Relaxed crystal structures

Cd4SeS3 (Pmn21), relaxed in r2SCAN+rVV10:
{"group": "Pmn2_1", "cell": {"a": 8.371, "b": 7.25, "c": 6.812}, "sites": [["Cd", "2a", 0, 0.163, 0], ["Cd", "2a", 0, 0.8217, 0.4838], ["Cd", "4b", 0.2439, 0.6624, 0.9828], ["Se", "2a", 0, 0.1649, 0.6116], ["S", "2a", 0, 0.8295, 0.1113], ["S", "4b", 0.2491, 0.3342, 0.1104]]}

Mg4Te3Se (P-4m2), relaxed in r2SCAN+rVV10:
{"group": "P-4m2", "cell": {"a": 4.476, "c": 12.533}, "sites": [["Mg", "2g", 0, 0.5, 0.1314], ["Mg", "2g", 0, 0.5, 0.6074], ["Te", "1a", 0, 0, 0], ["Te", "2f", 0.5, 0.5, 0.2623], ["Se", "1d", 0, 0, 0.5]]}
